Relaxed structures from a DFT study of these cases:
- H2 adsorbed on amorphous SiO2 with 4.1 OH per nm², carrying the product of O-H* + MoCp2H2 → O-MoH(C5H5)2* + H2
- the reaction MoH(C5H5)2* + H2 → MoH2(C5H5)2* + H* (with that H on an atom that held the fragment) on amorphous SiO2 with 4.1 OH per nm², carrying the product of O-H* + MoCp2H2 → O-MoH(C5H5)2* + H2
- the reaction MoH(C5H5)2* + H2 → MoH2(C5H5)* + CpH on amorphous SiO2 with 4.1 OH per nm², carrying the product of O-H* + MoCp2H2 → O-MoH(C5H5)2* + H2

They can include metastable forms and reference structures, such as a clean host or a free molecule. Learned potentials proposed many of the starting structures, and made any amorphous part.

A slab (C10H24MoO60Si29), relaxed in r2SCAN+rVV10 with the first 34 atoms held:
124
Lattice="12.0481 0 0 -0.1842 12.0409 0 0 0 27.5" pbc="T T F"
H 6.495 8.504 6
H 1.397 2.37 6.221
H 5.891 4.253 6.189
H 11.44 11.547 6.236
O 0.269 11.59 6.618
O 0.771 2.226 6.933
O 8.161 3.645 7.092
H 10.634 4.226 7.212
Si 6.606 3.958 7.436
Si 6.571 8.685 7.449
Si 0.771 0.764 7.654
O 7.192 10.182 7.744
H 2.94 4.14 7.884
Si 9.444 3.98 8.027
O 5.941 2.668 8.148
O 7.549 7.546 8.092
O 5.076 8.57 8.086
O 2.237 0.405 8.21
O 6.488 5.182 8.481
O 9.145 0.083 8.704
O 11.695 0.874 8.784
O 9.067 5.368 8.81
O 3.884 10.753 8.875
O 9.703 2.679 8.951
Si 7.654 6.183 8.968
Si 7.948 10.878 9
Si 3.326 0.06 9.346
Si 10.2 1.178 9.301
Si 4.285 9.267 9.312
O 8.806 9.659 9.647
O 2.968 8.441 9.835
O 6.863 11.426 10.101
O 5.329 9.28 10.562
O 2.308 11.819 10.685
Si 3.032 4.299 9.331
O 3.042 5.896 9.454
O 4.468 1.162 9.658
Si 5.366 2.506 9.659
O 4.399 3.745 9.995
O 1.826 3.604 10.16
O 7.323 6.419 10.537
Si 2.852 7.018 10.569
O 6.559 2.582 10.759
O 10.372 1.11 10.903
Si 9.189 9.471 11.22
O 1.403 6.774 11.256
O 11.747 3.3 11.537
O 10.653 10.038 11.537
O 4.13 7.033 11.585
O 9.049 3.187 11.743
Si 1.315 3.332 11.675
O 9.009 7.954 11.712
Si 7.107 11.491 11.702
Si 10.469 2.391 11.902
Si 4.968 8.399 11.912
O 8.009 0.843 12.035
Si 7.632 2.413 11.958
Si 7.667 7.072 11.971
Si 2.004 0.292 12.14
O 8.141 10.329 12.107
O 1.961 1.927 12.218
O 0.322 11.817 12.399
O 6.409 7.979 12.498
O 1.709 4.593 12.648
Si 1.174 6.14 12.742
O 5.856 11.356 12.716
O 3.993 9.265 12.862
Si 11.373 10.643 12.853
O 7.952 6.03 13.164
O 2.772 11.631 13.257
O 10.725 1.895 13.407
O 7.073 2.76 13.423
O 11.724 6.16 13.357
O 0.159 9.393 13.45
O 1.952 7.242 13.669
H 5.795 4.708 13.818
O 10.281 11.326 13.88
Si 3.379 10.29 13.955
H 4.389 2.435 14.255
Si 1.148 8.489 14.371
H 7.997 10.378 14.363
Si 5.961 11.306 14.366
Si 10.26 0.809 14.497
C 4.931 4.61 14.455
C 4.215 3.394 14.716
Si 8.307 6.372 14.737
O 9.732 7.168 14.747
O 7.159 10.307 14.839
O 6.231 0.757 14.93
O 8.738 1.178 14.906
Si 7.298 1.975 14.858
Si 11.228 6.578 14.88
O 2.287 9.516 14.878
O 4.583 10.701 14.938
C 4.366 5.623 15.234
H 7.114 8.249 15.16
H 4.739 6.633 15.312
O 7.168 7.314 15.405
O 0.181 7.753 15.444
C 3.162 3.69 15.641
O 8.549 5.035 15.585
H 7.893 4.272 15.734
O 11.254 0.984 15.766
O 11.313 5.323 15.889
H 2.396 3.012 15.979
O 7.044 3.056 15.987
H 10.456 4.877 15.989
C 3.277 5.063 15.966
H 2.033 0.472 16.12
H 2.745 0.459 16.339
H 11.16 0.384 16.507
H 2.632 5.597 16.646
Mo 5.163 3.904 16.696
H 4.829 2.28 16.858
H 6.905 6.098 17.87
C 6.276 5.284 18.191
H 4.237 6.199 18.269
H 7.689 3.595 18.39
C 4.852 5.321 18.379
C 6.689 3.977 18.52
C 4.404 4.022 18.791
C 5.568 3.194 18.871
H 3.401 3.738 19.063
H 5.586 2.155 19.153

A slab (C10H22MoO60Si29), relaxed in r2SCAN+rVV10 with the first 34 atoms held:
122
Lattice="12.0481 0 0 -0.1842 12.0409 0 0 0 27.5" pbc="T T F"
H 6.495 8.504 6
H 1.397 2.37 6.221
H 5.891 4.253 6.189
H 11.44 11.547 6.236
O 0.269 11.59 6.618
O 0.771 2.226 6.933
O 8.161 3.645 7.092
H 10.634 4.226 7.212
Si 6.606 3.958 7.436
Si 6.571 8.685 7.449
Si 0.771 0.764 7.654
O 7.192 10.182 7.744
H 2.94 4.14 7.884
Si 9.444 3.98 8.027
O 5.941 2.668 8.148
O 7.549 7.546 8.092
O 5.076 8.57 8.086
O 2.237 0.405 8.21
O 6.488 5.182 8.481
O 9.145 0.083 8.704
O 11.695 0.874 8.784
O 9.067 5.368 8.81
O 3.884 10.753 8.875
O 9.703 2.679 8.951
Si 7.654 6.183 8.968
Si 7.948 10.878 9
Si 3.326 0.06 9.346
Si 10.2 1.178 9.301
Si 4.285 9.267 9.312
O 8.806 9.659 9.647
O 2.968 8.441 9.835
O 6.863 11.426 10.101
O 5.329 9.28 10.562
O 2.308 11.819 10.685
Si 3.031 4.299 9.331
O 3.04 5.895 9.455
O 4.468 1.162 9.657
Si 5.365 2.507 9.659
O 4.398 3.745 9.995
O 1.824 3.603 10.16
O 7.321 6.418 10.537
Si 2.851 7.018 10.57
O 6.556 2.581 10.76
O 10.367 1.107 10.902
Si 9.188 9.471 11.221
O 1.402 6.773 11.257
O 11.744 3.297 11.535
O 10.653 10.032 11.542
O 4.128 7.033 11.586
O 9.046 3.188 11.737
Si 1.311 3.329 11.674
O 9.005 7.953 11.711
Si 7.106 11.49 11.702
Si 10.465 2.389 11.899
Si 4.965 8.401 11.913
O 8.002 0.845 12.043
Si 7.63 2.416 11.959
Si 7.663 7.073 11.97
Si 2.002 0.289 12.14
O 8.143 10.332 12.107
O 1.956 1.925 12.218
O 0.322 11.809 12.396
O 6.406 7.98 12.498
O 1.705 4.59 12.648
Si 1.172 6.138 12.741
O 5.855 11.35 12.715
O 3.989 9.265 12.861
Si 11.374 10.638 12.858
O 7.943 6.029 13.165
O 2.767 11.632 13.264
O 10.715 1.89 13.403
O 7.074 2.771 13.424
O 11.72 6.155 13.353
O 0.157 9.386 13.457
O 1.949 7.237 13.671
H 5.775 4.735 13.829
O 10.29 11.327 13.886
Si 3.376 10.288 13.957
H 4.428 2.421 14.238
Si 1.145 8.483 14.378
H 8.012 10.393 14.422
Si 5.961 11.303 14.366
Si 10.262 0.8 14.503
C 4.914 4.607 14.463
C 4.228 3.37 14.708
Si 8.293 6.382 14.737
O 9.723 7.17 14.743
O 7.15 10.298 14.847
O 6.246 0.757 14.921
O 8.753 1.212 14.921
Si 7.302 1.983 14.856
Si 11.217 6.573 14.872
O 2.288 9.509 14.881
O 4.581 10.705 14.937
C 4.316 5.596 15.25
H 7.099 8.258 15.163
H 4.66 6.616 15.339
O 7.152 7.321 15.401
O 0.179 7.734 15.445
C 3.164 3.628 15.633
O 8.531 5.048 15.596
H 7.877 4.28 15.739
O 11.24 0.84 15.794
O 11.26 5.3 15.868
H 2.419 2.923 15.961
O 7.042 3.061 15.988
H 10.364 4.932 15.981
C 3.239 5.001 15.97
H 11.202 1.621 16.348
Mo 5.155 3.881 16.698
H 2.581 5.511 16.656
H 4.843 2.252 16.861
H 6.854 6.116 17.86
C 6.245 5.289 18.187
H 4.187 6.159 18.268
H 7.696 3.634 18.389
C 4.821 5.296 18.379
C 6.688 3.993 18.52
C 4.403 3.989 18.796
C 5.586 3.186 18.875
H 3.409 3.683 19.077
H 5.627 2.149 19.16

A slab (C5H18MoO60Si29), relaxed in r2SCAN+rVV10 with the first 34 atoms held:
113
Lattice="12.0481 0 0 -0.1842 12.0409 0 0 0 27.5" pbc="T T F"
H 6.495 8.504 6
H 1.397 2.37 6.221
H 5.891 4.253 6.189
H 11.44 11.547 6.236
O 0.269 11.59 6.618
O 0.771 2.226 6.933
O 8.161 3.645 7.092
H 10.634 4.226 7.212
Si 6.606 3.958 7.436
Si 6.571 8.685 7.449
Si 0.771 0.764 7.654
O 7.192 10.182 7.744
H 2.94 4.14 7.884
Si 9.444 3.98 8.027
O 5.941 2.668 8.148
O 7.549 7.546 8.092
O 5.076 8.57 8.086
O 2.237 0.405 8.21
O 6.488 5.182 8.481
O 9.145 0.083 8.704
O 11.695 0.874 8.784
O 9.067 5.368 8.81
O 3.884 10.753 8.875
O 9.703 2.679 8.951
Si 7.654 6.183 8.968
Si 7.948 10.878 9
Si 3.326 0.06 9.346
Si 10.2 1.178 9.301
Si 4.285 9.267 9.312
O 8.806 9.659 9.647
O 2.968 8.441 9.835
O 6.863 11.426 10.101
O 5.329 9.28 10.562
O 2.308 11.819 10.685
Si 3.016 4.291 9.328
O 3.008 5.888 9.452
O 4.468 1.166 9.659
Si 5.363 2.515 9.665
O 4.387 3.75 9.991
O 1.812 3.574 10.145
O 7.347 6.414 10.547
Si 2.845 7.016 10.564
O 6.534 2.617 10.792
O 10.347 1.093 10.903
Si 9.196 9.485 11.219
O 1.397 6.782 11.259
O 11.737 3.267 11.54
O 10.675 10.021 11.514
O 4.133 7.019 11.566
Si 1.304 3.303 11.662
O 9.012 7.972 11.73
Si 7.1 11.492 11.703
O 9.042 3.184 11.753
Si 10.451 2.368 11.907
Si 4.957 8.394 11.904
Si 7.612 2.437 11.991
Si 7.671 7.089 11.978
Si 2.015 0.276 12.147
O 7.959 0.862 12.051
O 8.166 10.361 12.1
O 1.963 1.913 12.224
O 0.335 11.792 12.389
O 6.4 7.984 12.482
O 1.704 4.572 12.622
Si 1.171 6.116 12.727
O 5.84 11.327 12.704
O 3.962 9.242 12.845
Si 11.412 10.596 12.834
O 7.96 6.09 13.212
O 11.712 6.117 13.337
O 2.77 11.61 13.269
O 10.702 1.855 13.408
O 0.191 9.332 13.405
O 7.119 2.791 13.488
H 5.171 5.471 13.715
O 1.946 7.182 13.691
O 10.347 11.263 13.888
Si 3.368 10.257 13.957
H 3.741 3.215 14.269
Si 1.147 8.444 14.375
Si 5.936 11.32 14.355
Si 10.294 0.731 14.492
C 4.667 5.246 14.644
H 8.071 10.714 14.647
Si 8.181 6.512 14.787
O 7.184 10.393 14.847
O 6.195 0.78 14.894
O 8.742 1.014 14.853
Si 7.361 1.898 14.864
C 3.925 4.043 14.935
Si 11.32 6.421 14.913
O 2.278 9.48 14.879
O 4.589 10.659 14.924
O 9.764 6.748 14.998
H 7.308 8.673 14.991
O 7.298 7.742 15.274
O 0.148 7.714 15.427
O 11.237 0.81 15.799
H 8.157 4.46 15.806
O 11.622 5.124 15.839
O 7.681 5.311 15.77
C 4.594 6.097 15.8
H 5.096 7.043 15.922
O 7.299 2.914 16.082
H 0.485 4.971 16.103
Mo 5.692 4.139 16.195
C 3.393 4.192 16.259
H 11.111 1.538 16.41
H 4.983 2.73 16.733
H 2.812 3.454 16.789
C 3.8 5.447 16.767
H 5.57 4.581 17.796
H 3.599 5.817 17.76

A slab (C10H22MoO60Si29), relaxed in r2SCAN+rVV10 with the first 34 atoms held:
122
Lattice="12.0481 0 0 -0.1842 12.0409 0 0 0 27.5" pbc="T T F"
H 6.495 8.504 6
H 1.397 2.37 6.221
H 5.891 4.253 6.189
H 11.44 11.547 6.236
O 0.269 11.59 6.618
O 0.771 2.226 6.933
O 8.161 3.645 7.092
H 10.634 4.226 7.212
Si 6.606 3.958 7.436
Si 6.571 8.685 7.449
Si 0.771 0.764 7.654
O 7.192 10.182 7.744
H 2.94 4.14 7.884
Si 9.444 3.98 8.027
O 5.941 2.668 8.148
O 7.549 7.546 8.092
O 5.076 8.57 8.086
O 2.237 0.405 8.21
O 6.488 5.182 8.481
O 9.145 0.083 8.704
O 11.695 0.874 8.784
O 9.067 5.368 8.81
O 3.884 10.753 8.875
O 9.703 2.679 8.951
Si 7.654 6.183 8.968
Si 7.948 10.878 9
Si 3.326 0.06 9.346
Si 10.2 1.178 9.301
Si 4.285 9.267 9.312
O 8.806 9.659 9.647
O 2.968 8.441 9.835
O 6.863 11.426 10.101
O 5.329 9.28 10.562
O 2.308 11.819 10.685
Si 3.031 4.299 9.331
O 3.041 5.895 9.455
O 4.467 1.163 9.658
Si 5.365 2.507 9.659
O 4.398 3.745 9.995
O 1.824 3.603 10.159
O 7.322 6.418 10.537
Si 2.852 7.018 10.569
O 6.556 2.582 10.759
O 10.368 1.107 10.902
Si 9.189 9.472 11.221
O 1.402 6.773 11.256
O 11.745 3.297 11.535
O 10.654 10.033 11.543
O 4.129 7.033 11.585
O 9.047 3.188 11.735
Si 1.312 3.329 11.674
O 9.006 7.954 11.711
Si 7.107 11.491 11.702
Si 10.465 2.389 11.899
Si 4.966 8.401 11.913
O 8.002 0.845 12.043
Si 7.631 2.416 11.958
Si 7.664 7.073 11.97
Si 2.003 0.289 12.14
O 8.143 10.333 12.107
O 1.957 1.926 12.218
O 0.322 11.811 12.397
O 6.407 7.98 12.498
O 1.706 4.591 12.648
Si 1.173 6.139 12.74
O 5.855 11.35 12.715
O 3.991 9.266 12.862
Si 11.374 10.639 12.859
O 7.946 6.031 13.166
O 2.768 11.632 13.263
O 10.714 1.891 13.403
O 7.075 2.774 13.422
O 11.721 6.156 13.354
O 0.157 9.388 13.457
O 1.95 7.239 13.67
H 5.786 4.742 13.819
O 10.289 11.328 13.886
Si 3.377 10.289 13.957
H 4.43 2.434 14.225
Si 1.146 8.485 14.378
H 8.015 10.402 14.429
Si 5.962 11.306 14.366
Si 10.261 0.801 14.503
C 4.922 4.618 14.45
C 4.231 3.384 14.693
Si 8.296 6.385 14.737
O 9.726 7.173 14.743
O 7.152 10.303 14.849
O 6.244 0.761 14.918
O 8.752 1.214 14.922
Si 7.301 1.986 14.855
Si 11.219 6.574 14.873
O 2.289 9.51 14.881
O 4.582 10.706 14.937
C 4.326 5.61 15.235
H 7.104 8.263 15.162
H 4.674 6.628 15.326
O 7.156 7.325 15.4
O 0.182 7.735 15.445
C 3.165 3.646 15.614
O 8.533 5.051 15.596
H 7.879 4.284 15.738
O 11.238 0.841 15.795
H 2.416 2.943 15.94
O 11.264 5.302 15.869
O 7.039 3.066 15.986
H 10.368 4.933 15.983
C 3.245 5.018 15.953
H 11.194 1.618 16.354
H 2.586 5.531 16.636
Mo 5.151 3.894 16.687
H 4.833 2.265 16.844
H 6.863 6.107 17.87
C 6.242 5.285 18.188
H 4.193 6.177 18.258
H 7.673 3.613 18.394
C 4.817 5.306 18.37
C 6.668 3.983 18.519
C 4.382 4.002 18.779
C 5.555 3.187 18.864
H 5.583 2.148 19.145
H 3.382 3.706 19.051
